Relaxed structures: ZnTe/Hg0.0625Zn0.875Cd0.0625Te on ZnTe(001)

Each layer is strained to the substrate's lattice, and an alloy is one quasirandom cell.

Bulk Hg0.0625Zn0.875Cd0.0625Te, strained in its (001) plane (1 Cd, 1 Hg, 16 Te and 14 Zn atoms), relaxed in r2SCAN+rVV10:
32
Lattice="8.6083 0 0 0 8.6083 0 0 0 12.4047" pbc="T T T"
Zn 8.584 0.018 0.747
Zn 4.326 4.287 0.746
Zn 8.582 4.286 0.739
Zn 4.326 0.019 0.752
Te 2.152 0.096 2.232
Te 2.158 4.21 2.207
Te 6.454 0.002 2.322
Te 6.443 4.304 2.298
Zn 6.435 2.164 3.847
Zn 6.429 6.446 3.841
Zn 2.176 2.166 3.85
Cd 2.182 6.446 3.851
Te 0.002 2.257 5.33
Te 4.305 2.154 5.426
Te 8.509 6.348 5.421
Te 4.403 6.459 5.522
Zn 4.325 0.026 6.998
Hg 8.6 0.027 7.002
Zn 4.321 4.281 7.009
Zn 8.587 4.277 7.018
Te 2.15 4.305 8.53
Te 2.257 0.001 8.623
Te 6.358 0.003 8.649
Te 6.454 4.29 8.562
Zn 2.163 2.175 10.098
Zn 6.446 2.169 10.106
Zn 2.162 6.435 10.109
Zn 6.445 6.431 10.119
Te 4.315 2.163 11.625
Te 8.598 2.151 11.602
Te 8.607 6.457 11.634
Te 4.303 6.447 11.657

A superlattice of the two layers (2 Cd, 1 Hg, 48 Te and 45 Zn atoms), relaxed in r2SCAN:
96
Lattice="8.6083 0 0 0 8.6083 0 0 0 36.868" pbc="T T T"
Zn 4.323 0.029 0.756
Zn 8.585 0.027 0.767
Zn 4.324 4.277 0.758
Zn 8.586 4.278 0.757
Te 2.152 0.007 2.255
Te 6.452 0.026 2.302
Te 2.151 4.299 2.253
Te 6.455 4.28 2.3
Zn 2.151 2.154 3.787
Zn 6.455 2.154 3.837
Zn 2.151 6.456 3.773
Zn 6.454 6.456 3.787
Te 0.011 2.155 5.327
Te 4.29 2.155 5.328
Te 0.002 6.459 5.305
Te 4.299 6.459 5.305
Zn 0.001 4.314 6.835
Zn 4.297 4.314 6.836
Zn 0.001 8.605 6.836
Zn 4.297 8.605 6.836
Te 6.453 0 8.356
Te 2.149 4.308 8.361
Te 6.453 4.307 8.355
Te 2.149 8.607 8.362
Zn 2.151 2.154 9.882
Zn 6.455 2.154 9.881
Zn 2.151 6.457 9.881
Zn 6.455 6.457 9.881
Te -0.001 2.156 11.406
Te 4.301 2.155 11.408
Te 0.001 6.457 11.401
Te 4.3 6.458 11.403
Zn 0.002 4.311 12.929
Zn 4.295 4.311 12.931
Zn 0.002 8.607 12.924
Zn 4.295 8.607 12.928
Te 6.455 4.319 14.442
Te 6.456 8.596 14.435
Te 2.148 4.308 14.463
Te 2.146 8.607 14.457
Zn 6.459 2.15 15.927
Zn 2.148 2.151 15.981
Zn 2.149 6.46 15.99
Zn 6.458 6.46 15.985
Te 4.329 2.14 17.46
Te 8.582 2.149 17.477
Te 4.308 6.468 17.507
Te 8.603 6.462 17.523
Zn 4.331 0.022 19.026
Zn 8.581 0.023 19.034
Zn 4.332 4.282 18.978
Zn 8.579 4.284 19.018
Te 2.157 0.095 20.501
Te 2.172 4.206 20.458
Te 6.451 0.001 20.6
Te 6.432 4.302 20.56
Zn 2.187 2.167 22.107
Zn 6.437 2.165 22.113
Cd 2.188 6.439 22.113
Zn 6.423 6.442 22.109
Te 0.01 2.256 23.587
Te 4.309 2.152 23.693
Te 8.512 6.346 23.679
Te 4.402 6.457 23.792
Hg 0 0.028 25.264
Zn 4.329 0.026 25.267
Zn 4.323 4.277 25.271
Zn 8.592 4.276 25.273
Te 2.152 4.303 26.793
Te 6.459 4.281 26.82
Te 2.263 0.001 26.895
Te 6.363 8.605 26.916
Zn 2.167 2.178 28.37
Zn 6.449 2.162 28.372
Zn 2.165 6.431 28.375
Zn 6.444 6.419 28.379
Te 4.319 2.172 29.902
Te 8.6 2.153 29.87
Te 4.306 6.435 29.931
Te 8.607 6.45 29.896
Zn 4.329 0.018 31.417
Zn 8.583 0.015 31.412
Zn 8.583 4.285 31.419
Zn 4.328 4.286 31.452
Te 2.15 0.097 32.889
Te 2.142 4.211 32.906
Te 6.458 0 32.984
Te 6.465 4.306 32.998
Zn 2.147 2.15 34.53
Zn 6.459 2.15 34.528
Cd 2.151 6.463 34.53
Zn 6.459 6.46 34.526
Te 8.606 2.147 36.063
Te 4.304 2.153 36.056
Te 4.403 6.457 36.158
Te 8.51 6.463 36.163
